Relaxed surfaces of BaGeTeO6 (P312)

Miller indices refer to the conventional cell with roughly a = 5.1 Å, c = 5.8 Å. A slab's termination, or an adsorbate's site, needn't be the most stable one. Unless it was free, the lattice is the bulk crystal's, which may come from another functional.

A (11-22) slab (4 Ba, 4 Ge, 24 O and 4 Te atoms), relaxed in r2SCAN with the first 21 atoms held:
36
Lattice="7.7658 0 0 0 8.8502 0 0 0 23.8727" pbc="T T F"
O 2.703 4.432 6.646
O 0.625 2.491 7.112
O 0.564 6.26 7.226
Te 2.219 3.008 7.821
Ba 6.35 4.684 7.803
Ge 2.126 5.872 7.826
O 4.066 2.68 8.223
O 3.987 6.144 8.194
O 4.319 0.017 8.599
O 1.766 4.442 8.951
O 2.025 7.131 9.247
O 2.044 1.702 9.27
Ba 0 0 9.724
Ge 3.883 1.475 9.724
Te 3.883 7.375 9.724
O 5.722 1.702 10.179
O 5.741 7.131 10.202
O 6 4.442 10.498
O 3.447 0.017 10.875
O 3.706 2.706 11.171
O 3.725 6.127 11.194
Te 5.597 2.962 11.634
Ge 5.561 5.872 11.643
O 7.491 2.724 11.925
Ba 1.791 4.39 11.981
O 7.421 6.109 11.994
O 0.186 8.833 12.238
O 5.164 4.432 12.802
O 5.629 1.698 13.132
O 5.5 7.144 13.141
Ge 7.525 1.463 13.338
Te 7.383 7.431 13.399
Ba 3.232 0.242 13.454
O 1.306 1.985 13.887
O 1.18 6.799 14.094
O 7.062 0.05 14.568

A (11-22) slab with H2O added as an adsorbate (4 Ba, 4 Ge, 2 H, 25 O and 4 Te atoms), relaxed in r2SCAN with the first 21 atoms held:
39
Lattice="7.7658 0 0 0 8.8502 0 0 0 23.8727" pbc="T T F"
O 2.703 4.432 6.646
O 0.625 2.491 7.112
O 0.564 6.26 7.226
Te 2.219 3.008 7.821
Ba 6.35 4.684 7.803
Ge 2.126 5.872 7.826
O 4.066 2.68 8.223
O 3.987 6.144 8.194
O 4.319 0.017 8.599
O 1.766 4.442 8.951
O 2.025 7.131 9.247
O 2.044 1.702 9.27
Ba 0 0 9.724
Ge 3.883 1.475 9.724
Te 3.883 7.375 9.724
O 5.722 1.702 10.179
O 5.741 7.131 10.202
O 6 4.442 10.498
O 3.447 0.017 10.875
O 3.706 2.706 11.171
O 3.725 6.127 11.194
Te 5.607 2.951 11.642
Ge 5.569 5.902 11.628
Ba 1.765 4.395 11.849
O 7.486 2.695 11.932
O 7.421 6.058 12.02
O 0.105 8.793 12.255
O 5.217 4.449 12.837
O 5.48 7.199 13.024
O 5.607 1.708 13.16
Ge 7.482 1.391 13.36
Ba 3.166 0.129 13.462
Te 7.368 7.354 13.45
O 1.229 1.947 13.958
O 1.306 6.901 13.972
H 6.13 5.064 14.214
O 7.012 8.817 14.609
O 6.692 5.642 14.808
H 7.477 5.141 15.068

A (11-22) slab with NH3 added as an adsorbate (4 Ba, 4 Ge, 3 H, 1 N, 24 O and 4 Te atoms), relaxed in r2SCAN with the first 21 atoms held:
40
Lattice="7.7658 0 0 0 8.8502 0 0 0 23.8727" pbc="T T F"
O 2.703 4.432 6.646
O 0.625 2.491 7.112
O 0.564 6.26 7.226
Te 2.219 3.008 7.821
Ba 6.35 4.684 7.803
Ge 2.126 5.872 7.826
O 4.066 2.68 8.223
O 3.987 6.144 8.194
O 4.319 0.017 8.599
O 1.766 4.442 8.951
O 2.025 7.131 9.247
O 2.044 1.702 9.27
Ba 0 0 9.724
Ge 3.883 1.475 9.724
Te 3.883 7.375 9.724
O 5.722 1.702 10.179
O 5.741 7.131 10.202
O 6 4.442 10.498
O 3.447 0.017 10.875
O 3.706 2.706 11.171
O 3.725 6.127 11.194
Te 5.604 2.956 11.643
Ge 5.563 5.902 11.643
Ba 1.764 4.403 11.818
O 7.483 2.699 11.941
O 7.417 6.035 12.061
O 0.082 8.804 12.26
O 5.186 4.443 12.828
O 5.478 7.209 13.026
O 5.601 1.715 13.169
Ba 3.149 0.156 13.427
Ge 7.469 1.398 13.369
Te 7.379 7.356 13.466
O 1.357 6.966 13.932
O 1.208 1.95 13.991
H 6.177 5.1 14.366
O 7.007 8.814 14.629
N 6.752 5.751 14.926
H 7.571 5.289 15.306
H 6.195 6.145 15.676

A (11-22) slab with NH3 added as an adsorbate (4 Ba, 4 Ge, 3 H, 1 N, 24 O and 4 Te atoms), relaxed in r2SCAN with the first 21 atoms held:
40
Lattice="7.7658 0 0 0 8.8502 0 0 0 23.8727" pbc="T T F"
O 2.703 4.432 6.646
O 0.625 2.491 7.112
O 0.564 6.26 7.226
Te 2.219 3.008 7.821
Ba 6.35 4.684 7.803
Ge 2.126 5.872 7.826
O 4.066 2.68 8.223
O 3.987 6.144 8.194
O 4.319 0.017 8.599
O 1.766 4.442 8.951
O 2.025 7.131 9.247
O 2.044 1.702 9.27
Ba 0 0 9.724
Ge 3.883 1.475 9.724
Te 3.883 7.375 9.724
O 5.722 1.702 10.179
O 5.741 7.131 10.202
O 6 4.442 10.498
O 3.447 0.017 10.875
O 3.706 2.706 11.171
O 3.725 6.127 11.194
Te 5.581 2.941 11.643
Ge 5.578 5.878 11.65
Ba 1.77 4.382 11.844
O 7.461 2.788 12.04
O 7.419 6.17 11.998
O 0.174 0.053 12.281
O 5.187 4.436 12.826
O 5.524 1.64 13.045
O 5.481 7.152 13.172
Ba 3.231 0.221 13.419
Te 7.347 7.516 13.406
Ge 7.533 1.6 13.506
O 1.452 1.95 13.829
O 1.028 6.786 14.235
H 6.292 3.68 14.473
O 7.025 0.131 14.612
N 6.894 2.982 14.921
H 7.719 3.421 15.315
H 6.375 2.514 15.656

A (11-22) slab with NH3 added as an adsorbate (4 Ba, 4 Ge, 3 H, 1 N, 24 O and 4 Te atoms), relaxed in r2SCAN with the first 21 atoms held:
40
Lattice="7.7658 0 0 0 8.8502 0 0 0 23.8727" pbc="T T F"
O 2.703 4.432 6.646
O 0.625 2.491 7.112
O 0.564 6.26 7.226
Te 2.219 3.008 7.821
Ba 6.35 4.684 7.803
Ge 2.126 5.872 7.826
O 4.066 2.68 8.223
O 3.987 6.144 8.194
O 4.319 0.017 8.599
O 1.766 4.442 8.951
O 2.025 7.131 9.247
O 2.044 1.702 9.27
Ba 0 0 9.724
Ge 3.883 1.475 9.724
Te 3.883 7.375 9.724
O 5.722 1.702 10.179
O 5.741 7.131 10.202
O 6 4.442 10.498
O 3.447 0.017 10.875
O 3.706 2.706 11.171
O 3.725 6.127 11.194
Te 5.606 2.963 11.628
Ge 5.555 5.876 11.639
O 7.503 2.691 11.888
Ba 1.763 4.396 11.95
O 7.408 6.139 11.982
O 0.233 8.802 12.286
O 5.181 4.431 12.802
O 5.651 1.716 13.139
O 5.464 7.149 13.141
Ge 7.539 1.461 13.339
Te 7.332 7.414 13.429
Ba 3.318 0.37 13.499
O 1.276 2.043 13.931
O 0.943 6.603 14.287
O 7.052 0.062 14.582
H 1.772 7.73 15.887
N 2.307 8.571 16.098
H 1.62 0.463 16.189
H 2.744 8.447 17.002

A (11-22) slab with NH3 added as an adsorbate (4 Ba, 4 Ge, 3 H, 1 N, 24 O and 4 Te atoms), relaxed in r2SCAN with the first 21 atoms held:
40
Lattice="7.7658 0 0 0 8.8502 0 0 0 23.8727" pbc="T T F"
O 2.703 4.432 6.646
O 0.625 2.491 7.112
O 0.564 6.26 7.226
Te 2.219 3.008 7.821
Ba 6.35 4.684 7.803
Ge 2.126 5.872 7.826
O 4.066 2.68 8.223
O 3.987 6.144 8.194
O 4.319 0.017 8.599
O 1.766 4.442 8.951
O 2.025 7.131 9.247
O 2.044 1.702 9.27
Ba 0 0 9.724
Ge 3.883 1.475 9.724
Te 3.883 7.375 9.724
O 5.722 1.702 10.179
O 5.741 7.131 10.202
O 6 4.442 10.498
O 3.447 0.017 10.875
O 3.706 2.706 11.171
O 3.725 6.127 11.194
Te 5.607 2.962 11.628
Ge 5.557 5.877 11.639
O 7.502 2.687 11.885
Ba 1.753 4.397 11.928
O 7.412 6.146 11.971
O 0.247 8.804 12.286
O 5.185 4.432 12.803
O 5.65 1.718 13.139
O 5.469 7.137 13.146
Ge 7.54 1.461 13.342
Te 7.337 7.415 13.425
Ba 3.292 0.402 13.487
O 1.277 2.055 13.921
O 0.937 6.586 14.282
O 7.052 0.061 14.573
H 4.017 6.805 15.609
H 2.402 7.071 15.625
N 3.31 7.518 15.757
H 3.376 7.797 16.728

A (11-22) slab (4 Ba, 4 Ge, 24 O and 4 Te atoms), relaxed in HSE06+D4 with the first 21 atoms held:
36
Lattice="7.7658 0 0 0 8.8502 0 0 0 23.8727" pbc="T T F"
O 2.703 4.432 6.646
O 0.625 2.491 7.112
O 0.564 6.26 7.226
Te 2.219 3.008 7.821
Ba 6.35 4.684 7.803
Ge 2.126 5.872 7.826
O 4.066 2.68 8.223
O 3.987 6.144 8.194
O 4.319 0.017 8.599
O 1.766 4.442 8.951
O 2.025 7.131 9.247
O 2.044 1.702 9.27
Ba 0 0 9.724
Ge 3.883 1.475 9.724
Te 3.883 7.375 9.724
O 5.722 1.702 10.179
O 5.741 7.131 10.202
O 6 4.442 10.498
O 3.447 0.017 10.875
O 3.706 2.706 11.171
O 3.725 6.127 11.194
Te 5.593 2.965 11.62
Ge 5.559 5.868 11.635
O 7.475 2.729 11.911
Ba 1.77 4.388 11.919
O 7.414 6.116 11.974
O 0.159 8.825 12.208
O 5.171 4.425 12.78
O 5.625 1.709 13.101
O 5.505 7.126 13.131
Ge 7.513 1.456 13.306
Ba 3.245 0.279 13.436
Te 7.367 7.433 13.365
O 1.301 1.959 13.842
O 1.135 6.798 14.084
O 7.039 0.052 14.517

A (11-22) slab with H2O added as an adsorbate (4 Ba, 4 Ge, 2 H, 25 O and 4 Te atoms), relaxed in HSE06+D4 with the first 21 atoms held:
39
Lattice="7.7658 0 0 0 8.8502 0 0 0 23.8727" pbc="T T F"
O 2.703 4.432 6.646
O 0.625 2.491 7.112
O 0.564 6.26 7.226
Te 2.219 3.008 7.821
Ba 6.35 4.684 7.803
Ge 2.126 5.872 7.826
O 4.066 2.68 8.223
O 3.987 6.144 8.194
O 4.319 0.017 8.599
O 1.766 4.442 8.951
O 2.025 7.131 9.247
O 2.044 1.702 9.27
Ba 0 0 9.724
Ge 3.883 1.475 9.724
Te 3.883 7.375 9.724
O 5.722 1.702 10.179
O 5.741 7.131 10.202
O 6 4.442 10.498
O 3.447 0.017 10.875
O 3.706 2.706 11.171
O 3.725 6.127 11.194
Te 5.603 2.954 11.629
Ge 5.568 5.897 11.619
Ba 1.748 4.392 11.791
O 7.472 2.707 11.921
O 7.42 6.064 12.001
O 0.07 8.793 12.219
O 5.223 4.443 12.815
O 5.487 7.187 13.005
O 5.606 1.718 13.13
Ge 7.468 1.387 13.326
Ba 3.156 0.14 13.447
Te 7.36 7.362 13.412
O 1.222 1.918 13.918
O 1.292 6.933 13.937
H 6.133 5.074 14.185
O 6.995 8.817 14.558
O 6.699 5.659 14.761
H 7.475 5.16 15.039

A (11-22) slab with NH3 added as an adsorbate (4 Ba, 4 Ge, 3 H, 1 N, 24 O and 4 Te atoms), relaxed in HSE06+D4 with the first 21 atoms held:
40
Lattice="7.7658 0 0 0 8.8502 0 0 0 23.8727" pbc="T T F"
O 2.703 4.432 6.646
O 0.625 2.491 7.112
O 0.564 6.26 7.226
Te 2.219 3.008 7.821
Ba 6.35 4.684 7.803
Ge 2.126 5.872 7.826
O 4.066 2.68 8.223
O 3.987 6.144 8.194
O 4.319 0.017 8.599
O 1.766 4.442 8.951
O 2.025 7.131 9.247
O 2.044 1.702 9.27
Ba 0 0 9.724
Ge 3.883 1.475 9.724
Te 3.883 7.375 9.724
O 5.722 1.702 10.179
O 5.741 7.131 10.202
O 6 4.442 10.498
O 3.447 0.017 10.875
O 3.706 2.706 11.171
O 3.725 6.127 11.194
Te 5.6 2.959 11.629
Ge 5.562 5.899 11.633
Ba 1.748 4.4 11.766
O 7.469 2.707 11.926
O 7.417 6.04 12.04
O 0.044 8.802 12.223
O 5.198 4.436 12.807
O 5.489 7.197 13.007
O 5.601 1.724 13.14
Ge 7.454 1.391 13.332
Ba 3.14 0.157 13.411
Te 7.375 7.359 13.428
O 1.199 1.924 13.946
O 1.351 7 13.887
H 6.193 5.108 14.324
O 6.997 8.808 14.582
N 6.782 5.755 14.873
H 7.608 5.29 15.23
H 6.244 6.141 15.639
